Relaxed crystal structures

Mn3GeC (I4/mcm), relaxed in r2SCAN:
{"group": "I4/mcm", "cell": {"a": 5.279, "c": 8.343}, "sites": [["Mn", "4a", 0, 0, 0.25], ["Mn", "8h", 0.1727, 0.6727, 0], ["Ge", "4b", 0, 0.5, 0.25], ["C", "4c", 0, 0, 0]]}

Zr2CrGe2C (R-3m), relaxed in r2SCAN:
{"group": "R-3m", "cell": {"a": 3.334, "c": 30.641}, "sites": [["Zr", "6c", 0, 0, 0.3753], ["Cr", "3b", 0, 0, 0.5], ["Ge", "6c", 0, 0, 0.2224], ["C", "3a", 0, 0, 0]]}
